Relaxed point defects in Ca3P2O8 (R-3m)

Each is one defect in a periodic cell, named by the atoms that it adds and removes. Nearby atoms may have rearranged, and its site needn't be the most stable one. Unless it was free, the lattice is the bulk crystal's, which may come from another functional.

One interstitial Au atom (AuCa18O48P12, charge +3), loosely relaxed in r2SCAN:
79
Lattice="-2.6224 -7.5701 6.2127 -7.8671 1.514 6.2127 -7.8671 -1.514 -6.2127" pbc="T T T"
Ca -7.768 -1.412 -2.359
O -9.339 -3.873 -1.895
O -6.59 -3.737 -1.868
O -10.429 -1.608 -1.947
O -5.321 -1.629 -1.872
P -10.532 -3.037 -1.378
P -5.227 -3.051 -1.336
O -3.123 -1.366 -0.32
O -13.113 -1.424 -0.177
O -10.53 -6.122 -0.133
O -7.882 -1.728 -0.143
Ca -10.397 -8.925 -0.03
Ca -7.92 -4.408 0.083
Ca -10.554 -0.296 0.051
O -5.316 -3.136 0.164
O -10.51 -2.962 0.151
P -2.927 -1.392 1.167
P -13.207 -1.455 1.329
P -10.475 -6.086 1.391
P -7.881 -1.577 1.371
O -1.602 -0.68 1.541
O -2.886 -2.856 1.676
O -6.432 -5.333 1.825
O -13.124 -2.993 1.771
O -9.136 -0.813 1.847
O -10.545 -7.522 1.944
O -9.189 -5.383 1.868
O -14.373 -5.337 1.912
O -11.683 -5.283 1.928
O -14.524 -0.891 1.855
O -11.982 -0.764 1.93
O -6.625 -0.849 1.858
O -4.043 -0.659 1.896
O -7.925 -3.004 1.97
Ca -16.445 -2.608 2.128
Ca -13.204 -7.734 2.358
Ca -7.74 -7.492 2.425
Ca -10.442 -3.09 2.436
Ca -5.306 -3.049 2.426
Au -14.401 -3.757 3.107
Ca -10.468 -0.025 3.737
Ca -2.679 -4.594 3.835
Ca -7.8 -4.547 3.806
Ca -5.374 -0.107 3.79
Ca -12.518 -5.153 4.088
O -9.058 -6.867 4.327
O -6.488 -6.734 4.299
O -5.174 -4.604 4.28
O -11.917 -2.327 4.305
O -6.666 -2.275 4.345
O -3.977 -6.81 4.417
O -14.344 -6.726 4.424
O -15.658 -4.563 4.445
O -9.213 -2.175 4.389
O -3.967 -2.186 4.352
O -7.859 -0.053 4.35
O -10.322 -4.732 4.473
O -11.493 -6.972 4.703
P -15.658 -6.101 4.903
P -5.24 -6.041 4.853
P -7.903 -1.514 4.866
P -10.205 -6.172 5.038
O -12.896 -4.469 6.07
O -7.752 -4.436 6.069
Ca -5.222 -3.18 6.141
Ca -7.839 -7.511 6.214
Ca -10.608 -3.095 6.211
O -15.795 -6.082 6.401
O -5.319 -5.928 6.369
O -7.859 -1.497 6.378
O -10.011 -6.12 6.526
P -13.032 -4.567 7.581
P -7.884 -4.471 7.569
O -13.106 -6.044 8.022
O -7.847 -5.887 8.132
O -9.035 -3.608 8.089
O -11.755 -3.928 8.171
Ca -10.533 -6.122 8.692
O -9.031 -5.23 10.493

One interstitial Au atom (AuCa18O48P12, charge +1), loosely relaxed in r2SCAN:
79
Lattice="-2.6224 -7.5701 6.2127 -7.8671 1.514 6.2127 -7.8671 -1.514 -6.2127" pbc="T T T"
O -9.493 -1.974 -4.389
Ca -7.956 -1.478 -2.473
O -9.076 -3.647 -1.989
O -5.4 -1.625 -1.923
O -10.605 -1.659 -1.829
P -10.404 -3.115 -1.372
P -5.143 -2.995 -1.267
O -10.462 -6.223 -0.151
O -7.947 -1.536 -0.248
O -2.975 -1.119 -0.169
O -12.902 -1.574 -0.131
Ca -10.533 -8.922 0.018
Ca -13.062 -4.587 -0.005
Ca -7.926 -4.428 0.041
Ca -10.627 -0.114 0.03
Ca -5.306 -0.061 -0.017
O -10.306 -3.194 0.149
O -5.22 -2.836 0.232
P -7.921 -1.495 1.272
P -2.861 -1.232 1.338
P -10.465 -6.11 1.366
P -13.081 -1.574 1.377
O -6.833 -0.524 1.741
O -11.805 -5.512 1.845
O -6.602 -5.465 1.789
O -7.691 -2.924 1.808
O -2.798 -2.755 1.758
O -14.477 -1.042 1.796
O -9.275 -0.972 1.825
O -10.3 -7.537 1.934
O -14.603 -5.237 1.88
O -9.298 -5.24 1.861
O -12.938 -3.019 1.934
O -11.959 -0.708 1.976
O -4.123 -0.715 1.998
Ca -13.224 -7.494 2.405
Ca -5.194 -3.095 2.409
Ca -10.438 -3.024 2.42
Ca -7.855 -7.623 2.458
Ca -15.286 -3.127 2.818
Ca -13.003 -4.71 3.833
Ca -7.887 -4.67 3.77
Ca -2.603 -4.604 3.819
Ca -10.494 0.036 3.815
Ca -5.188 0.125 3.825
O -6.314 -1.907 3.947
O -10.629 -4.685 4.236
O -8.809 -2.471 4.221
O -6.544 -6.785 4.336
O -5.454 -4.55 4.311
O -11.762 -6.906 4.364
O -9.236 -6.766 4.373
O -14.449 -6.715 4.353
O -4.026 -6.662 4.388
O -3.685 -2.503 4.365
O -8.044 -0.084 4.367
O -15.848 -4.633 4.487
O -14.1 -2.483 4.523
O -11.635 -2.044 4.504
P -7.641 -1.556 4.58
P -10.534 -6.114 4.846
P -15.742 -6.098 4.936
P -5.334 -5.988 4.867
O -12.979 -4.563 6.067
O -8.013 -4.518 6.058
O -7.247 -1.76 6.082
Ca -10.733 -3.523 6.195
O -15.694 -6.21 6.443
O -10.551 -5.959 6.358
O -5.343 -5.884 6.381
Au -8.98 -1.528 6.926
P -13.14 -4.588 7.585
P -7.947 -4.547 7.573
O -13.054 -6.036 8.096
O -7.805 -5.983 8.084
O -9.272 -3.975 8.148
O -11.959 -3.771 8.167
Ca -10.502 -6.093 8.64
O -9.092 -5.371 10.61

One interstitial Au atom (AuCa18O48P12, charge -1), loosely relaxed in r2SCAN:
79
Lattice="-2.6224 -7.5701 6.2127 -7.8671 1.514 6.2127 -7.8671 -1.514 -6.2127" pbc="T T T"
O -9.156 -2.517 -4.319
Ca -7.887 -1.407 -2.447
O -9.405 -3.946 -1.933
O -10.318 -1.6 -1.854
O -5.168 -1.573 -1.78
O -6.735 -3.518 -1.691
P -10.497 -3.044 -1.332
P -5.337 -3.016 -1.287
O -7.728 -1.329 -0.278
O -10.418 -6.027 -0.18
O -2.744 -1.43 -0.101
Ca -8.137 -4.673 0.03
O -12.499 -1.112 -0.026
Ca -10.428 -0.021 0.008
O -10.329 -3.067 0.176
O -5.157 -3.095 0.219
P -7.81 -1.488 1.227
P -10.569 -6.092 1.328
P -2.665 -1.551 1.416
P -12.91 -1.418 1.402
O -7.887 -2.97 1.624
O -9.054 -0.729 1.711
O -10.58 -7.56 1.805
O -11.867 -5.394 1.783
O -13.117 -2.912 1.752
O -6.538 -0.85 1.845
O -14.197 -0.668 1.835
O -6.634 -5.356 1.891
O -14.568 -5.346 1.89
O -2.905 -3.001 1.903
O -9.358 -5.359 1.953
O -3.793 -0.682 1.997
O -11.707 -0.9 2.196
Ca -13.163 -7.621 2.434
Ca -10.489 -2.996 2.407
Ca -7.854 -7.555 2.486
Ca -5.33 -3.017 2.453
Ca -15.518 -2.873 2.684
Ca -13.069 -4.694 3.76
Ca -2.656 -4.593 3.78
Ca -8.012 -4.515 3.819
Ca -10.444 -0.001 3.854
Ca -5.207 0.043 3.994
O -6.827 -2.548 4.086
O -9.204 -2.181 4.073
O -8.13 -0.04 4.088
O -11.746 -6.794 4.309
O -6.471 -6.743 4.336
O -15.758 -4.603 4.3
O -10.551 -4.615 4.331
O -12.16 -2.457 4.31
O -9.235 -6.772 4.38
O -3.954 -6.778 4.417
O -14.405 -6.689 4.417
O -5.152 -4.587 4.437
O -4.021 -2.055 4.475
P -7.817 -1.469 4.678
P -10.508 -6.064 4.868
P -15.699 -6.015 4.929
P -5.221 -6.048 4.912
O -6.635 -0.823 5.622
O -7.859 -4.859 6.113
O -13.15 -4.541 6.089
Ca -11.122 -3.254 6.196
Ca -5.489 -2.936 6.151
Ca -7.846 1.294 6.169
Ca -7.721 -7.529 6.257
O -5.292 -6.116 6.428
O -10.597 -6 6.379
O -15.699 -5.844 6.436
Au -8.736 -2.182 6.581
P -7.907 -4.675 7.628
P -13.256 -4.594 7.62
O -13.276 -6.053 8.087
O -9.253 -4.074 8.118
O -7.805 -6.082 8.242
O -12 -3.913 8.194
Ca -10.515 -6.116 8.625
O -9.048 -5.337 10.697

One interstitial Au atom (AuCa18O48P12, charge -3), loosely relaxed in r2SCAN:
79
Lattice="-2.6224 -7.5701 6.2127 -7.8671 1.514 6.2127 -7.8671 -1.514 -6.2127" pbc="T T T"
O -9.315 -2.145 -4.285
Ca -7.743 -1.349 -2.494
O -6.475 -3.819 -1.987
O -9.363 -3.867 -1.784
O -10.458 -1.579 -1.82
O -5.454 -1.551 -1.705
P -10.54 -3.011 -1.276
P -5.355 -3.017 -1.266
O -8.036 -1.484 -0.326
O -10.518 -6.005 -0.205
O -3.386 -1.118 -0.119
Ca -7.651 -4.65 -0.008
O -12.675 -1.149 -0.033
Ca -15.692 -0.201 0.083
Ca -10.567 -0.145 0.088
O -5.659 -3.178 0.209
O -10.496 -2.969 0.227
P -7.906 -1.57 1.179
P -2.623 -1.475 1.206
P -10.408 -6.097 1.313
P -13.046 -1.583 1.482
O -8.045 -3.023 1.636
O -6.577 -0.942 1.637
O -10.463 -7.554 1.76
O -14.298 -5.612 1.838
O -9.13 -5.411 1.806
O -9.057 -0.75 1.811
O -11.626 -5.377 1.907
O -6.326 -5.283 1.894
O -2.857 -2.899 1.922
O -14.187 -0.549 2.004
O -11.779 -0.697 2.113
O -3.846 -0.669 2.064
O -12.545 -2.918 2.215
Ca -5.118 -2.847 2.316
Ca -13.062 -7.692 2.449
Ca -7.613 -7.75 2.415
Ca -10.363 -3.109 2.404
Ca -16.066 -2.843 2.572
Ca -7.825 -4.726 3.678
Ca -2.573 -4.579 3.729
Ca -13.096 -4.532 3.71
O -6.668 -2.742 3.868
Ca -5.105 0.079 3.901
Ca -10.392 -0.259 4.103
O -7.553 -0.312 4.076
O -4.856 -4.8 4.23
O -9.113 -2.319 4.162
O -9.256 -6.746 4.287
O -6.518 -6.676 4.306
O -15.713 -4.596 4.258
O -4.045 -7.168 4.435
O -14.525 -6.801 4.36
O -11.768 -6.758 4.353
O -10.512 -4.575 4.381
O -4.003 -2.144 4.481
P -7.692 -1.813 4.573
O -11.825 -2.072 4.675
P -5.163 -6.183 4.831
P -15.733 -6.006 4.885
P -10.506 -6.037 4.863
O -7.842 -4.649 6.04
O -13.125 -4.481 5.984
Ca -4.978 -3.483 6.176
Ca -10.267 -2.922 6.216
Ca -7.867 -7.43 6.251
O -5.212 -5.988 6.345
O -10.432 -6.08 6.374
O -15.667 -5.825 6.389
O -9.301 -0.68 6.426
Au -6.753 -1.385 6.564
P -13.001 -4.536 7.499
P -7.819 -4.545 7.567
O -13.052 -5.989 7.994
O -11.651 -3.945 7.963
O -8.908 -3.554 8.031
O -8.118 -5.939 8.156
Ca -10.566 -6.268 8.601
O -9.181 -5.195 10.678

One interstitial Au atom (AuCa18O48P12, charge -2, atomic moments summing to 0.7 μB), loosely relaxed in r2SCAN:
79
Lattice="-2.6224 -7.5701 6.2127 -7.8671 1.514 6.2127 -7.8671 -1.514 -6.2127" pbc="T T T"
O -9.315 -2.091 -4.282
Ca -7.787 -1.3 -2.454
O -6.439 -3.86 -1.984
O -10.488 -1.556 -1.784
O -5.462 -1.561 -1.823
O -9.3 -3.794 -1.691
P -5.316 -3.015 -1.332
P -10.531 -2.988 -1.234
O -8.087 -1.441 -0.296
O -10.434 -5.985 -0.168
O -3.362 -1.168 -0.151
O -12.931 -1.306 -0.065
Ca -12.683 -5.014 -0.017
Ca -7.642 -4.611 -0.005
Ca -10.487 0 0.028
O -5.561 -3.118 0.158
O -10.565 -2.944 0.27
P -7.946 -1.545 1.211
P -2.596 -1.458 1.194
P -10.326 -6.11 1.348
P -12.955 -1.45 1.457
O -8.096 -3.005 1.648
O -6.611 -0.942 1.655
O -10.299 -7.578 1.773
O -14.313 -5.808 1.882
O -11.559 -5.402 1.947
O -9.063 -5.407 1.861
O -6.34 -5.234 1.884
O -2.782 -2.878 1.933
O -14.327 -0.898 1.934
O -9.1 -0.726 1.856
O -12.649 -2.859 1.979
O -3.835 -0.681 2.02
O -11.838 -0.537 2.018
Ca -5.056 -2.949 2.304
Ca -7.688 -7.582 2.449
Ca -13.068 -7.698 2.452
Ca -10.388 -3.14 2.454
Ca -16.084 -2.647 2.615
Ca -13.267 -4.498 3.64
Ca -2.513 -4.572 3.747
Ca -7.797 -4.65 3.75
O -6.617 -2.624 3.828
Ca -5.098 0.018 3.829
Ca -10.362 -0.192 4.053
O -7.512 -0.214 4.127
O -4.839 -4.78 4.229
O -9.048 -2.253 4.199
O -9.265 -6.753 4.34
O -11.768 -6.733 4.306
O -6.509 -6.652 4.318
O -15.693 -4.606 4.31
O -4.034 -7.155 4.407
O -14.561 -6.857 4.39
O -10.458 -4.55 4.396
O -3.938 -2.176 4.462
O -11.793 -2.064 4.527
P -7.628 -1.708 4.542
P -5.141 -6.169 4.828
P -15.75 -6.03 4.91
P -10.52 -6.013 4.868
O -13.175 -4.494 5.962
O -7.9 -4.76 6.078
Ca -10.238 -2.889 6.235
Ca -7.776 1.236 6.235
Ca -7.862 -7.5 6.255
O -5.148 -5.991 6.341
O -10.556 -6.074 6.378
O -15.669 -5.918 6.422
O -9.226 -0.629 6.445
Au -7 -1.967 6.666
P -13.019 -4.496 7.479
P -7.859 -4.659 7.607
O -11.691 -3.847 7.914
O -13.054 -5.933 8.018
O -8.961 -3.691 8.093
O -8.18 -6.057 8.175
Ca -10.553 -6.198 8.603
O -9.214 -5.162 10.685

One interstitial Au atom (AuCa18O48P12, atomic moments summing to 0.8 μB), loosely relaxed in r2SCAN:
79
Lattice="-2.6224 -7.5701 6.2127 -7.8671 1.514 6.2127 -7.8671 -1.514 -6.2127" pbc="T T T"
O -9.269 -2.317 -4.32
Ca -7.849 -1.365 -2.391
O -10.479 -1.6 -1.856
O -9.318 -3.834 -1.817
O -6.635 -3.587 -1.813
O -5.153 -1.586 -1.849
P -5.278 -3.038 -1.368
P -10.538 -3.048 -1.321
O -8.017 -1.653 -0.224
O -2.691 -1.513 -0.173
O -12.986 -1.324 -0.154
O -10.594 -5.944 -0.142
Ca -7.915 -4.569 0.025
Ca -12.951 -4.531 0.044
Ca -10.515 -0.071 -0.003
Ca -5.07 -0.117 0.041
O -5.143 -3.107 0.151
O -10.592 -3.023 0.2
P -7.917 -1.556 1.288
P -2.605 -1.619 1.342
P -13.13 -1.432 1.347
P -10.52 -5.977 1.382
O -6.57 -0.958 1.696
O -14.312 -5.741 1.832
O -2.434 -3.087 1.802
O -13.389 -2.896 1.781
O -9.108 -0.72 1.795
O -10.635 -7.436 1.863
O -9.197 -5.39 1.9
O -6.515 -5.244 1.893
O -11.671 -5.114 1.939
O -8.007 -2.98 1.9
O -3.899 -1.064 1.934
O -11.817 -0.886 1.948
O -14.316 -0.572 1.863
Ca -7.907 -7.495 2.426
Ca -5.338 -2.995 2.445
Ca -13.097 -7.717 2.458
Ca -10.44 -2.987 2.465
Ca -15.72 -2.652 2.539
Ca -13.219 -4.646 3.724
Ca -2.488 -4.606 3.772
Ca -10.59 0.069 3.753
Ca -7.852 -4.581 3.925
Ca -5.256 -0.076 3.86
O -7.693 0.15 3.966
O -15.671 -4.534 4.236
O -12.019 -2.385 4.231
O -6.482 -6.83 4.301
O -11.794 -6.663 4.268
O -3.988 -6.686 4.267
O -6.664 -2.09 4.347
O -9.207 -1.845 4.286
O -9.305 -6.907 4.374
O -10.293 -4.589 4.402
O -3.944 -2.228 4.361
O -14.475 -6.716 4.48
O -5.409 -4.585 4.485
O -17.016 -6.621 4.572
P -7.872 -1.178 4.688
P -10.5 -6.056 4.862
P -5.264 -6.071 4.873
P -15.71 -5.928 4.937
O -13.084 -4.395 6.036
O -7.841 -5.331 6.148
Ca -2.768 -7.432 6.206
Ca -10.943 -3.061 6.153
O -7.842 -0.694 6.165
O -5.163 -6.249 6.38
O -10.647 -6.093 6.36
O -15.662 -5.687 6.44
Au -8.191 -2.822 6.619
P -13.162 -4.489 7.559
P -7.762 -4.978 7.655
O -13.204 -5.961 8.01
O -11.894 -3.807 8.134
O -9.081 -4.381 8.235
O -7.609 -6.359 8.31
Ca -10.68 -6.019 8.532

One interstitial Au atom (AuCa18O48P12, charge +2, atomic moments summing to 0.9 μB), loosely relaxed in r2SCAN:
79
Lattice="-2.6224 -7.5701 6.2127 -7.8671 1.514 6.2127 -7.8671 -1.514 -6.2127" pbc="T T T"
O -9.397 -2.004 -4.267
Ca -7.909 -1.49 -2.44
O -9.102 -3.679 -1.961
O -10.624 -1.666 -1.855
O -5.375 -1.581 -1.882
O -6.286 -3.922 -1.676
P -10.424 -3.11 -1.366
P -5.146 -2.972 -1.269
O -10.416 -6.192 -0.157
O -12.971 -1.615 -0.151
O -7.883 -1.49 -0.21
O -2.566 -1.307 -0.119
Ca -10.543 -8.902 0.011
Ca -13.077 -4.551 -0.024
Ca -7.955 -4.486 0.033
Ca -10.632 -0.156 0.013
O -10.324 -3.142 0.156
O -5.114 -2.863 0.237
P -7.895 -1.511 1.31
P -10.458 -6.093 1.361
P -13.11 -1.578 1.361
P -2.778 -1.174 1.405
O -11.797 -5.482 1.819
O -6.572 -5.462 1.821
O -7.693 -2.955 1.814
O -14.486 -1.017 1.801
O -9.241 -0.959 1.848
O -6.778 -0.591 1.829
O -4.036 -0.461 1.814
O -10.322 -7.52 1.929
O -14.516 -5.306 1.866
O -9.289 -5.233 1.869
O -12.987 -3.018 1.938
O -2.902 -2.67 1.907
O -11.966 -0.724 1.935
Ca -7.866 -7.636 2.439
Ca -13.146 -7.478 2.421
Ca -5.265 -3.164 2.415
Ca -10.477 -3.032 2.412
Ca -15.285 -3.09 2.794
Ca -7.877 -4.658 3.743
Ca -13.061 -4.722 3.819
Ca -2.637 -4.598 3.84
Ca -10.506 0.025 3.783
Ca -5.219 0.091 3.794
O -6.346 -2.018 4.064
O -10.68 -4.682 4.206
O -14.481 -6.787 4.326
O -9.246 -6.733 4.312
O -4.004 -6.717 4.347
O -5.413 -4.616 4.345
O -8.872 -2.466 4.269
O -11.768 -6.913 4.384
O -6.514 -6.87 4.379
O -15.752 -4.632 4.445
O -3.725 -2.483 4.387
O -11.67 -2.047 4.435
O -7.996 -0.104 4.379
P -7.68 -1.581 4.634
P -10.54 -6.099 4.82
P -15.742 -6.1 4.905
P -5.299 -6.06 4.879
O -7.88 -4.568 6.013
O -13.01 -4.57 6.061
Ca -10.884 -3.523 6.107
Ca -8.078 -7.502 6.195
O -7.384 -1.768 6.169
O -10.484 -5.943 6.337
O -15.704 -6.202 6.414
O -5.252 -6.024 6.397
Au -9.171 -1.608 6.972
P -7.9 -4.493 7.518
P -13.134 -4.613 7.585
O -9.153 -3.631 7.985
O -13.058 -6.064 8.072
O -8.083 -5.875 8.121
O -11.925 -3.815 8.152
Ca -10.53 -6.137 8.645
O -9.139 -5.29 10.573
